Relaxed structures from a DFT study of a neutral Zn atom on Ga's site in clean GaAs(001)-c(4×4)α

They can include metastable forms and reference structures, such as a clean host or a free molecule. Learned potentials proposed many of the starting structures, and made any amorphous part.

A slab (As59Ga50H12Zn), relaxed in r2SCAN+rVV10 with the first 28 atoms held:
122
Lattice="11.2954 0 0 0 11.2954 0 0 0 32.5" pbc="T T F"
H 3.413 0.589 6
H 9.061 0.589 6
H 5.058 2.235 6
H 10.706 2.235 6
H 0.589 3.413 6
H 6.237 3.413 6
H 3.413 6.237 6
H 9.061 6.237 6
H 5.058 7.882 6
H 10.706 7.882 6
H 0.589 9.061 6
H 6.237 9.061 6
As 4.236 1.412 6.994
As 9.883 1.412 6.994
As 1.412 4.236 6.994
As 7.06 4.236 6.994
As 4.236 7.06 6.994
As 9.883 7.06 6.994
As 1.412 9.883 6.994
As 7.06 9.883 6.994
Ga 0 0 8.406
Ga 5.648 0 8.406
Ga 2.824 2.824 8.406
Ga 8.472 2.824 8.406
Ga 0 5.648 8.406
Ga 5.648 5.648 8.406
Ga 2.824 8.472 8.406
Ga 8.472 8.472 8.406
As 1.423 1.373 9.815
As 7.071 1.373 9.819
As 4.197 4.247 9.82
As 9.845 4.246 9.815
As 1.423 7.021 9.819
As 7.07 7.021 9.814
As 4.197 9.895 9.815
As 9.845 9.895 9.819
Ga 5.61 2.785 11.202
Ga 11.258 2.786 11.196
Ga 5.609 8.433 11.194
Ga 11.259 8.434 11.203
Ga 2.749 5.574 11.268
Ga 8.397 5.573 11.26
Ga 2.75 11.222 11.262
Ga 8.398 11.222 11.269
As 4.189 1.363 12.621
As 9.843 1.37 12.622
As 4.193 7.018 12.62
As 9.835 7.012 12.617
As 1.341 4.168 12.664
As 6.997 4.172 12.664
As 1.349 9.821 12.666
As 6.99 9.813 12.661
Ga 2.778 2.761 14.056
Ga 8.433 2.769 14.059
Ga 5.589 5.606 14.057
Ga 11.225 5.599 14.057
Ga 2.786 8.416 14.059
Ga 8.423 8.406 14.054
Ga 5.582 11.241 14.057
Ga 11.24 11.257 14.062
As 7.011 1.351 15.448
As 1.358 7.005 15.448
As 1.368 1.361 15.479
As 4.18 4.187 15.456
As 9.826 4.189 15.486
As 7.01 7.003 15.475
As 4.182 9.832 15.486
As 9.825 9.832 15.452
Ga 5.6 2.763 16.857
Ga 11.253 2.778 16.902
Ga 2.758 5.595 16.867
Ga 8.407 5.595 16.913
Ga 5.601 8.412 16.904
Ga 11.244 8.42 16.86
Ga 2.773 11.247 16.911
Ga 8.414 11.238 16.869
As 9.828 1.341 18.278
As 4.203 1.379 18.297
As 1.376 4.2 18.304
As 6.987 4.157 18.293
As 4.16 6.989 18.286
As 9.845 7.021 18.292
As 1.339 9.825 18.285
As 7.018 9.842 18.299
Ga 2.797 2.794 19.731
Ga 8.426 2.751 19.705
Ga 5.516 5.519 19.709
Ga 11.258 5.62 19.726
Ga 2.755 8.423 19.705
Ga 8.453 8.45 19.716
Ga 11.217 11.22 19.724
Ga 5.617 11.26 19.726
As 6.976 6.975 20.978
As 1.361 1.361 21.058
As 9.879 4.138 21.076
As 4.137 9.88 21.076
As 7.031 1.371 21.157
As 4.159 4.159 21.248
As 1.372 7.029 21.157
As 9.838 9.839 21.204
Ga 8.343 5.524 22.365
Ga 5.525 8.345 22.364
Ga 2.751 0.043 22.569
Ga 8.533 0.099 22.639
Ga 0.044 2.752 22.568
Ga 0.1 8.533 22.639
Ga 5.581 2.664 22.659
Ga 2.664 5.58 22.66
As 9.739 6.996 23.759
As 6.996 9.74 23.76
As 7.009 4.218 24.001
As 4.22 7.01 23.999
As 10.082 1.277 24.123
As 4.126 1.35 24.127
As 1.35 4.125 24.128
As 1.277 10.081 24.125
Ga 9.222 3.475 24.616
Ga 3.476 9.222 24.616
Zn 6.457 6.457 24.781
As 10.793 5.301 25.267
As 8.143 8.142 25.302
As 5.301 10.794 25.268

A slab (As59Ga50H12Zn, net moment 1 μB), relaxed in r2SCAN+rVV10 with the first 28 atoms held:
122
Lattice="11.2954 0 0 0 11.2954 0 0 0 32.5" pbc="T T F"
H 3.413 0.589 6
H 9.061 0.589 6
H 5.058 2.235 6
H 10.706 2.235 6
H 0.589 3.413 6
H 6.237 3.413 6
H 3.413 6.237 6
H 9.061 6.237 6
H 5.058 7.882 6
H 10.706 7.882 6
H 0.589 9.061 6
H 6.237 9.061 6
As 4.236 1.412 6.994
As 9.883 1.412 6.994
As 1.412 4.236 6.994
As 7.06 4.236 6.994
As 4.236 7.06 6.994
As 9.883 7.06 6.994
As 1.412 9.883 6.994
As 7.06 9.883 6.994
Ga 0 0 8.406
Ga 5.648 0 8.406
Ga 2.824 2.824 8.406
Ga 8.472 2.824 8.406
Ga 0 5.648 8.406
Ga 5.648 5.648 8.406
Ga 2.824 8.472 8.406
Ga 8.472 8.472 8.406
As 1.423 1.373 9.815
As 7.071 1.373 9.819
As 4.197 4.246 9.82
As 9.845 4.246 9.816
As 1.423 7.022 9.819
As 7.07 7.02 9.815
As 4.196 9.895 9.815
As 9.845 9.895 9.82
Ga 5.61 2.785 11.201
Ga 11.258 2.786 11.195
Ga 5.609 8.433 11.192
Ga 11.258 8.434 11.201
Ga 2.749 5.574 11.267
Ga 8.396 5.572 11.26
Ga 2.749 11.222 11.261
Ga 8.398 11.221 11.268
As 4.189 1.363 12.62
As 9.842 1.37 12.622
As 4.193 7.018 12.62
As 9.835 7.011 12.618
As 1.341 4.168 12.664
As 6.995 4.171 12.665
As 1.348 9.821 12.666
As 6.99 9.812 12.661
Ga 2.776 2.76 14.051
Ga 8.432 2.767 14.056
Ga 5.588 5.606 14.054
Ga 11.226 5.598 14.053
Ga 2.784 8.415 14.055
Ga 8.421 8.404 14.05
Ga 5.582 11.241 14.052
Ga 11.239 11.256 14.058
As 7.01 1.349 15.449
As 1.359 7.004 15.448
As 9.822 9.83 15.45
As 1.367 1.362 15.478
As 4.178 4.187 15.455
As 9.825 4.188 15.482
As 7.008 7.003 15.477
As 4.182 9.831 15.483
Ga 5.595 2.762 16.85
Ga 11.249 2.779 16.894
Ga 2.758 5.592 16.862
Ga 8.406 5.591 16.904
Ga 5.598 8.413 16.898
Ga 11.242 8.42 16.853
Ga 2.772 11.243 16.899
Ga 8.413 11.235 16.864
As 9.827 1.339 18.274
As 4.198 1.377 18.293
As 1.371 4.202 18.301
As 6.987 4.153 18.289
As 4.16 6.991 18.289
As 9.844 7.018 18.286
As 1.336 9.827 18.279
As 7.015 9.841 18.3
Ga 8.413 2.736 19.689
Ga 2.785 2.787 19.715
Ga 5.525 5.521 19.693
Ga 11.249 5.616 19.717
Ga 2.738 8.414 19.687
Ga 8.455 8.447 19.701
Ga 11.229 11.233 19.711
Ga 5.611 11.261 19.714
As 6.995 6.967 20.988
As 1.346 1.383 21.069
As 9.877 4.116 21.062
As 4.105 9.896 21.061
As 7.025 1.365 21.167
As 4.161 4.155 21.221
As 1.357 7.032 21.162
As 9.851 9.835 21.181
Ga 5.516 8.372 22.296
Ga 8.377 5.492 22.354
Ga 2.733 0.057 22.554
Ga 8.565 0.084 22.606
Ga 5.556 2.671 22.641
Ga 11.287 2.745 22.584
Ga 2.63 5.522 22.611
Ga 0.094 8.552 22.632
As 6.971 9.743 23.736
As 9.772 6.966 23.763
As 4.158 7.052 23.938
As 7.084 4.137 24
As 9.99 1.329 24.133
As 4.113 1.359 24.124
As 1.342 4.118 24.124
As 1.234 10.125 24.131
Ga 6.367 6.342 24.604
Ga 3.437 9.281 24.625
Zn 9.33 3.596 24.815
As 8.055 8.054 25.229
As 10.908 5.391 25.329
As 5.299 10.808 25.262

A slab (As59Ga50H12Zn, net moment 1 μB), relaxed in r2SCAN+rVV10 with the first 28 atoms held:
122
Lattice="11.2954 0 0 0 11.2954 0 0 0 32.5" pbc="T T F"
H 3.413 0.589 6
H 9.061 0.589 6
H 5.058 2.235 6
H 10.706 2.235 6
H 0.589 3.413 6
H 6.237 3.413 6
H 3.413 6.237 6
H 9.061 6.237 6
H 5.058 7.882 6
H 10.706 7.882 6
H 0.589 9.061 6
H 6.237 9.061 6
As 4.236 1.412 6.994
As 9.883 1.412 6.994
As 1.412 4.236 6.994
As 7.06 4.236 6.994
As 4.236 7.06 6.994
As 9.883 7.06 6.994
As 1.412 9.883 6.994
As 7.06 9.883 6.994
Ga 0 0 8.406
Ga 5.648 0 8.406
Ga 2.824 2.824 8.406
Ga 8.472 2.824 8.406
Ga 0 5.648 8.406
Ga 5.648 5.648 8.406
Ga 2.824 8.472 8.406
Ga 8.472 8.472 8.406
As 1.423 1.373 9.815
As 7.071 1.374 9.819
As 4.197 4.246 9.82
As 9.845 4.246 9.816
As 1.422 7.022 9.819
As 7.07 7.021 9.815
As 4.196 9.895 9.815
As 9.845 9.894 9.82
Ga 5.611 2.786 11.203
Ga 11.259 2.786 11.196
Ga 5.609 8.434 11.194
Ga 11.258 8.434 11.203
Ga 2.75 5.575 11.268
Ga 8.397 5.573 11.26
Ga 2.75 11.222 11.262
Ga 8.399 11.223 11.269
As 4.19 1.364 12.621
As 9.843 1.371 12.623
As 4.193 7.02 12.62
As 9.835 7.011 12.618
As 1.342 4.169 12.664
As 6.996 4.173 12.665
As 1.349 9.822 12.667
As 6.99 9.814 12.661
Ga 2.778 2.762 14.054
Ga 8.434 2.77 14.059
Ga 5.589 5.609 14.057
Ga 11.225 5.597 14.057
Ga 2.784 8.415 14.059
Ga 8.421 8.405 14.053
Ga 5.582 11.243 14.055
Ga 11.238 11.255 14.061
As 7.012 1.352 15.449
As 1.357 7.004 15.449
As 1.365 1.364 15.476
As 4.18 4.19 15.457
As 9.823 4.191 15.487
As 7.009 7.006 15.478
As 4.182 9.832 15.484
As 9.823 9.829 15.451
Ga 5.604 2.77 16.854
Ga 11.248 2.777 16.899
Ga 2.754 5.589 16.867
Ga 8.406 5.598 16.916
Ga 5.6 8.416 16.905
Ga 11.237 8.413 16.86
Ga 2.77 11.247 16.9
Ga 8.411 11.233 16.867
As 9.823 1.338 18.274
As 4.201 1.383 18.284
As 1.365 4.202 18.306
As 6.991 4.16 18.302
As 4.157 6.992 18.286
As 9.84 7.021 18.301
As 1.332 9.827 18.273
As 7.018 9.842 18.305
Ga 2.789 2.787 19.711
Ga 8.435 2.75 19.707
Ga 5.533 5.541 19.707
Ga 11.228 5.595 19.738
Ga 2.74 8.419 19.686
Ga 8.442 8.441 19.732
Ga 11.215 11.219 19.711
Ga 5.612 11.27 19.711
As 1.368 1.35 21.05
As 6.997 6.961 21.012
As 9.856 4.135 21.105
As 1.345 7.041 21.145
As 4.104 9.907 21.051
As 7.019 1.377 21.159
As 4.155 4.159 21.22
As 9.842 9.848 21.204
Ga 5.523 8.383 22.269
Zn 8.281 5.43 22.376
Ga 0.015 2.721 22.525
Ga 2.723 0.026 22.569
Ga 8.552 0.128 22.622
Ga 5.525 2.648 22.635
Ga 2.633 5.552 22.592
Ga 0.094 8.541 22.65
As 9.718 6.977 23.695
As 6.971 9.764 23.724
As 4.193 7.044 23.917
As 4.092 1.342 24.122
As 10.071 1.302 24.135
As 1.323 4.136 24.088
As 6.944 4.119 24.107
As 1.267 10.075 24.155
Ga 9.215 3.511 24.563
Ga 6.422 6.389 24.582
Ga 3.469 9.248 24.617
As 10.787 5.325 25.22
As 8.086 8.101 25.224
As 5.301 10.804 25.263

A slab (As59Ga50H12Zn, net moment 1 μB), relaxed in r2SCAN+rVV10 with the first 28 atoms held:
122
Lattice="11.2954 0 0 0 11.2954 0 0 0 32.5" pbc="T T F"
H 3.413 0.589 6
H 9.061 0.589 6
H 5.058 2.235 6
H 10.706 2.235 6
H 0.589 3.413 6
H 6.237 3.413 6
H 3.413 6.237 6
H 9.061 6.237 6
H 5.058 7.882 6
H 10.706 7.882 6
H 0.589 9.061 6
H 6.237 9.061 6
As 4.236 1.412 6.994
As 9.883 1.412 6.994
As 1.412 4.236 6.994
As 7.06 4.236 6.994
As 4.236 7.06 6.994
As 9.883 7.06 6.994
As 1.412 9.883 6.994
As 7.06 9.883 6.994
Ga 0 0 8.406
Ga 5.648 0 8.406
Ga 2.824 2.824 8.406
Ga 8.472 2.824 8.406
Ga 0 5.648 8.406
Ga 5.648 5.648 8.406
Ga 2.824 8.472 8.406
Ga 8.472 8.472 8.406
As 1.423 1.373 9.816
As 7.071 1.373 9.819
As 4.197 4.247 9.82
As 9.845 4.246 9.816
As 1.423 7.021 9.819
As 7.07 7.02 9.815
As 4.197 9.894 9.816
As 9.845 9.895 9.82
Ga 5.61 2.786 11.199
Ga 11.258 2.786 11.195
Ga 5.61 8.433 11.193
Ga 11.259 8.434 11.2
Ga 2.748 5.574 11.267
Ga 8.395 5.572 11.259
Ga 2.749 11.221 11.261
Ga 8.398 11.222 11.268
As 4.19 1.364 12.619
As 9.842 1.37 12.622
As 4.194 7.017 12.62
As 9.834 7.011 12.616
As 1.341 4.168 12.665
As 6.995 4.171 12.665
As 1.349 9.819 12.666
As 6.99 9.813 12.662
Ga 2.778 2.76 14.051
Ga 8.432 2.768 14.056
Ga 5.588 5.605 14.055
Ga 11.223 5.598 14.053
Ga 2.786 8.415 14.056
Ga 8.424 8.405 14.05
Ga 5.582 11.244 14.052
Ga 11.239 11.255 14.057
As 7.012 1.35 15.449
As 1.357 7.003 15.447
As 1.368 1.358 15.474
As 4.18 4.183 15.457
As 9.822 4.19 15.485
As 7.012 7.002 15.474
As 4.182 9.834 15.482
As 9.825 9.83 15.453
Ga 5.601 2.763 16.854
Ga 11.251 2.776 16.886
Ga 2.752 5.587 16.859
Ga 8.405 5.595 16.91
Ga 5.605 8.417 16.889
Ga 11.248 8.421 16.855
Ga 2.773 11.246 16.902
Ga 8.414 11.237 16.866
As 9.832 1.339 18.273
As 4.205 1.37 18.294
As 1.368 4.188 18.3
As 6.989 4.155 18.295
As 4.16 6.997 18.266
As 9.85 7.022 18.292
As 1.337 9.83 18.287
As 7.02 9.838 18.303
Ga 8.416 2.733 19.691
Ga 2.804 2.791 19.714
Ga 5.499 5.523 19.676
Ga 11.251 5.607 19.712
Ga 2.748 8.405 19.678
Ga 8.477 8.467 19.711
Ga 11.217 11.226 19.719
Ga 5.63 11.269 19.72
As 6.997 6.968 20.952
As 1.359 1.369 21.068
As 9.886 4.11 21.073
As 1.356 7.033 21.149
As 4.126 9.877 21.064
As 7.025 1.364 21.164
As 4.16 4.159 21.207
As 9.852 9.854 21.23
Ga 8.376 5.525 22.327
Ga 5.557 8.366 22.297
Ga 8.573 0.181 22.626
Ga 0.039 2.746 22.579
Zn 5.652 2.801 22.557
Ga 2.647 5.519 22.563
Ga 0.131 8.55 22.635
Ga 2.642 11.246 22.554
As 9.784 6.977 23.741
As 7.027 9.753 23.731
As 4.348 1.154 23.837
As 4.239 6.98 23.926
As 7.063 4.207 24.012
As 1.377 4.127 24.111
As 10.092 1.302 24.183
As 1.276 10.034 24.206
Ga 9.277 3.499 24.645
Ga 3.46 9.152 24.586
Ga 6.46 6.414 24.667
As 5.285 10.713 25.244
As 10.85 5.323 25.282
As 8.146 8.113 25.256

A slab (As59Ga50H12Zn, net moment 1 μB), relaxed in r2SCAN+rVV10 with the first 28 atoms held:
122
Lattice="11.2954 0 0 0 11.2954 0 0 0 32.5" pbc="T T F"
H 3.413 0.589 6
H 9.061 0.589 6
H 5.058 2.235 6
H 10.706 2.235 6
H 0.589 3.413 6
H 6.237 3.413 6
H 3.413 6.237 6
H 9.061 6.237 6
H 5.058 7.882 6
H 10.706 7.882 6
H 0.589 9.061 6
H 6.237 9.061 6
As 4.236 1.412 6.994
As 9.883 1.412 6.994
As 1.412 4.236 6.994
As 7.06 4.236 6.994
As 4.236 7.06 6.994
As 9.883 7.06 6.994
As 1.412 9.883 6.994
As 7.06 9.883 6.994
Ga 0 0 8.406
Ga 5.648 0 8.406
Ga 2.824 2.824 8.406
Ga 8.472 2.824 8.406
Ga 0 5.648 8.406
Ga 5.648 5.648 8.406
Ga 2.824 8.472 8.406
Ga 8.472 8.472 8.406
As 1.422 1.373 9.815
As 7.071 1.373 9.819
As 4.197 4.246 9.82
As 9.845 4.246 9.816
As 1.423 7.021 9.819
As 7.07 7.02 9.814
As 4.197 9.895 9.816
As 9.845 9.895 9.82
Ga 5.61 2.785 11.201
Ga 11.258 2.786 11.195
Ga 5.61 8.432 11.192
Ga 11.259 8.434 11.201
Ga 2.749 5.573 11.267
Ga 8.396 5.572 11.259
Ga 2.748 11.221 11.261
Ga 8.398 11.222 11.268
As 4.188 1.363 12.62
As 9.842 1.37 12.622
As 4.194 7.017 12.619
As 9.835 7.011 12.616
As 1.341 4.167 12.665
As 6.995 4.172 12.665
As 1.349 9.82 12.667
As 6.99 9.812 12.662
Ga 2.777 2.76 14.052
Ga 8.432 2.768 14.055
Ga 5.588 5.606 14.055
Ga 11.224 5.599 14.053
Ga 2.788 8.414 14.055
Ga 8.425 8.406 14.051
Ga 5.578 11.239 14.051
Ga 11.239 11.256 14.058
As 7.006 1.35 15.442
As 1.358 7.005 15.447
As 1.369 1.357 15.476
As 4.178 4.188 15.458
As 9.826 4.188 15.484
As 7.011 7.004 15.475
As 4.184 9.828 15.487
As 9.826 9.829 15.453
Ga 5.593 2.759 16.848
Ga 11.254 2.776 16.889
Ga 2.75 5.59 16.862
Ga 8.409 5.598 16.903
Ga 5.605 8.411 16.901
Ga 11.253 8.424 16.857
Ga 2.768 11.238 16.903
Ga 8.407 11.237 16.855
As 9.828 1.332 18.259
As 4.198 1.37 18.291
As 1.374 4.193 18.305
As 6.988 4.154 18.282
As 4.153 6.995 18.286
As 9.853 7.022 18.287
As 1.338 9.829 18.298
As 7.022 9.842 18.303
Ga 8.436 2.748 19.665
Ga 2.766 2.751 19.72
Ga 5.514 5.518 19.674
Ga 11.257 5.615 19.713
Ga 2.756 8.425 19.709
Ga 8.486 8.471 19.704
Ga 5.596 11.246 19.715
Ga 11.219 11.243 19.72
As 6.997 6.974 20.94
As 1.357 1.342 21.085
As 7.057 1.347 21.125
As 9.89 4.112 21.065
As 4.11 9.916 21.11
As 4.152 4.139 21.209
As 1.36 7.031 21.164
As 9.869 9.838 21.224
Ga 8.368 5.519 22.291
Ga 5.538 8.37 22.261
Ga 8.58 0.134 22.628
Ga 0.035 2.725 22.556
Ga 5.608 2.674 22.569
Ga 2.631 5.513 22.598
Zn 2.504 11.156 22.572
Ga 0.137 8.543 22.68
As 9.752 6.949 23.727
As 7.015 9.729 23.719
As 4.216 1.158 23.898
As 4.195 7.03 23.9
As 7.038 4.187 23.966
As 1.346 4.104 24.122
As 10.091 1.271 24.171
As 1.189 10.014 24.306
Ga 9.257 3.451 24.614
Ga 6.386 6.403 24.618
Ga 3.4 9.221 24.579
As 8.102 8.063 25.24
As 5.301 10.74 25.212
As 10.795 5.292 25.275

A slab (As59Ga50H12Zn), relaxed in r2SCAN+rVV10 with the first 28 atoms held:
122
Lattice="11.2954 0 0 0 11.2954 0 0 0 32.5" pbc="T T F"
H 3.413 0.589 6
H 9.061 0.589 6
H 5.058 2.235 6
H 10.706 2.235 6
H 0.589 3.413 6
H 6.237 3.413 6
H 3.413 6.237 6
H 9.061 6.237 6
H 5.058 7.882 6
H 10.706 7.882 6
H 0.589 9.061 6
H 6.237 9.061 6
As 4.236 1.412 6.994
As 9.883 1.412 6.994
As 1.412 4.236 6.994
As 7.06 4.236 6.994
As 4.236 7.06 6.994
As 9.883 7.06 6.994
As 1.412 9.883 6.994
As 7.06 9.883 6.994
Ga 0 0 8.406
Ga 5.648 0 8.406
Ga 2.824 2.824 8.406
Ga 8.472 2.824 8.406
Ga 0 5.648 8.406
Ga 5.648 5.648 8.406
Ga 2.824 8.472 8.406
Ga 8.472 8.472 8.406
As 1.422 1.374 9.816
As 7.071 1.374 9.818
As 4.197 4.247 9.82
As 9.845 4.245 9.814
As 1.423 7.022 9.818
As 7.07 7.021 9.814
As 4.196 9.895 9.814
As 9.845 9.895 9.82
Ga 5.612 2.787 11.204
Ga 11.256 2.785 11.199
Ga 5.61 8.434 11.195
Ga 11.259 8.434 11.205
Ga 2.749 5.575 11.269
Ga 8.396 5.572 11.261
Ga 2.752 11.223 11.263
Ga 8.4 11.226 11.271
As 4.192 1.364 12.62
As 9.842 1.372 12.627
As 4.193 7.02 12.62
As 9.836 7.009 12.616
As 1.339 4.17 12.663
As 6.996 4.174 12.667
As 1.35 9.821 12.666
As 6.989 9.817 12.659
Ga 8.423 8.406 14.049
Ga 2.777 2.761 14.051
Ga 8.432 2.772 14.07
Ga 5.588 5.609 14.063
Ga 11.221 5.595 14.064
Ga 2.786 8.417 14.064
Ga 5.587 11.247 14.063
Ga 11.242 11.256 14.067
As 1.356 7.006 15.45
As 9.823 9.826 15.447
As 1.372 1.363 15.474
As 7.011 1.354 15.458
As 4.173 4.188 15.452
As 9.823 4.192 15.496
As 7.01 7.013 15.473
As 4.183 9.835 15.488
Ga 5.606 2.786 16.867
Ga 11.24 2.756 16.911
Ga 2.754 5.59 16.872
Ga 8.386 5.592 16.925
Ga 5.606 8.421 16.912
Ga 11.241 8.421 16.865
Ga 8.439 11.249 16.878
Ga 2.774 11.251 16.914
As 4.206 1.381 18.297
As 9.812 1.357 18.286
As 6.997 4.148 18.299
As 1.362 4.2 18.303
As 4.156 6.997 18.287
As 9.844 7.02 18.295
As 1.335 9.83 18.287
As 7.019 9.859 18.303
Zn 8.415 2.744 19.707
Ga 2.781 2.785 19.718
Ga 5.53 5.511 19.679
Ga 11.245 5.611 19.743
Ga 2.747 8.425 19.705
Ga 8.466 8.471 19.71
Ga 11.205 11.243 19.709
Ga 5.621 11.275 19.747
As 6.983 6.983 20.958
As 1.349 1.37 21.074
As 9.88 4.112 21.055
As 4.109 9.899 21.074
As 7.028 1.386 21.154
As 4.156 4.155 21.224
As 1.361 7.039 21.16
As 9.84 9.865 21.215
Ga 8.396 5.531 22.303
Ga 5.538 8.384 22.309
Ga 2.728 0.049 22.59
Ga 8.532 0.152 22.633
Ga 5.516 2.601 22.618
Ga 0.032 2.781 22.575
Ga 2.631 5.531 22.614
Ga 0.12 8.57 22.64
As 9.747 7 23.748
As 6.986 9.761 23.751
As 7.025 4.189 23.936
As 4.191 7.035 23.943
As 10.074 1.302 24.148
As 4.097 1.356 24.166
As 1.357 4.132 24.156
As 1.275 10.083 24.172
Ga 9.248 3.495 24.617
Ga 6.402 6.395 24.64
Ga 3.471 9.251 24.625
As 10.795 5.328 25.281
As 8.08 8.094 25.267
As 5.304 10.795 25.285

A slab (As59Ga50H12Zn), relaxed in r2SCAN+rVV10 with the first 28 atoms held:
122
Lattice="11.2954 0 0 0 11.2954 0 0 0 32.5" pbc="T T F"
H 3.413 0.589 6
H 9.061 0.589 6
H 5.058 2.235 6
H 10.706 2.235 6
H 0.589 3.413 6
H 6.237 3.413 6
H 3.413 6.237 6
H 9.061 6.237 6
H 5.058 7.882 6
H 10.706 7.882 6
H 0.589 9.061 6
H 6.237 9.061 6
As 4.236 1.412 6.994
As 9.883 1.412 6.994
As 1.412 4.236 6.994
As 7.06 4.236 6.994
As 4.236 7.06 6.994
As 9.883 7.06 6.994
As 1.412 9.883 6.994
As 7.06 9.883 6.994
Ga 0 0 8.406
Ga 5.648 0 8.406
Ga 2.824 2.824 8.406
Ga 8.472 2.824 8.406
Ga 0 5.648 8.406
Ga 5.648 5.648 8.406
Ga 2.824 8.472 8.406
Ga 8.472 8.472 8.406
As 1.424 1.374 9.814
As 7.071 1.373 9.819
As 4.197 4.246 9.819
As 9.846 4.246 9.815
As 1.422 7.021 9.819
As 7.07 7.021 9.813
As 4.197 9.895 9.815
As 9.845 9.894 9.819
Ga 5.609 2.784 11.205
Ga 11.261 2.788 11.199
Ga 5.61 8.432 11.195
Ga 11.259 8.436 11.205
Ga 2.749 5.573 11.27
Ga 8.397 5.575 11.261
Ga 2.752 11.225 11.264
Ga 8.401 11.224 11.27
As 4.19 1.364 12.626
As 9.847 1.371 12.621
As 4.195 7.016 12.618
As 9.834 7.013 12.618
As 1.342 4.168 12.668
As 6.994 4.174 12.662
As 1.349 9.825 12.664
As 6.992 9.813 12.661
Ga 2.777 2.761 14.067
Ga 8.434 2.771 14.055
Ga 5.586 5.602 14.064
Ga 11.224 5.602 14.063
Ga 2.788 8.418 14.055
Ga 8.424 8.408 14.059
Ga 5.585 11.24 14.063
Ga 11.245 11.262 14.069
As 7.021 1.353 15.444
As 1.36 7.014 15.444
As 1.367 1.361 15.489
As 4.18 4.187 15.465
As 9.819 4.19 15.483
As 7.01 7.003 15.478
As 4.183 9.826 15.483
As 9.827 9.834 15.455
Ga 5.592 2.741 16.865
Ga 11.259 2.801 16.913
Ga 2.735 5.586 16.874
Ga 8.405 5.594 16.92
Ga 5.6 8.411 16.912
Ga 11.251 8.427 16.867
Ga 8.421 11.245 16.877
Ga 2.795 11.254 16.921
As 9.84 1.34 18.285
As 4.189 1.391 18.3
As 1.388 4.186 18.307
As 6.98 4.156 18.293
As 4.158 6.983 18.287
As 9.846 7.026 18.296
As 1.337 9.837 18.292
As 7.023 9.844 18.303
Ga 8.421 2.747 19.697
Zn 2.795 2.792 19.727
Ga 5.51 5.513 19.72
Ga 11.271 5.601 19.701
Ga 2.75 8.419 19.697
Ga 8.473 8.47 19.722
Ga 5.599 11.274 19.701
Ga 11.235 11.238 19.761
As 6.989 6.988 20.963
As 1.378 1.378 21.063
As 9.9 4.112 21.069
As 4.111 9.902 21.069
As 7.021 1.369 21.157
As 4.15 4.151 21.222
As 1.369 7.02 21.156
As 9.848 9.849 21.228
Ga 8.384 5.531 22.311
Ga 5.533 8.386 22.309
Ga 2.708 0.045 22.586
Ga 8.553 0.142 22.644
Ga 0.045 2.71 22.585
Ga 5.52 2.663 22.611
Ga 2.662 5.52 22.612
Ga 0.142 8.554 22.642
As 9.767 6.983 23.742
As 6.983 9.768 23.743
As 7.046 4.192 23.959
As 4.192 7.047 23.956
As 4.121 1.352 24.131
As 1.351 4.121 24.132
As 10.067 1.288 24.185
As 1.286 10.066 24.187
Ga 9.267 3.49 24.65
Ga 6.407 6.408 24.63
Ga 3.49 9.267 24.649
As 8.098 8.098 25.242
As 10.819 5.324 25.287
As 5.323 10.82 25.287
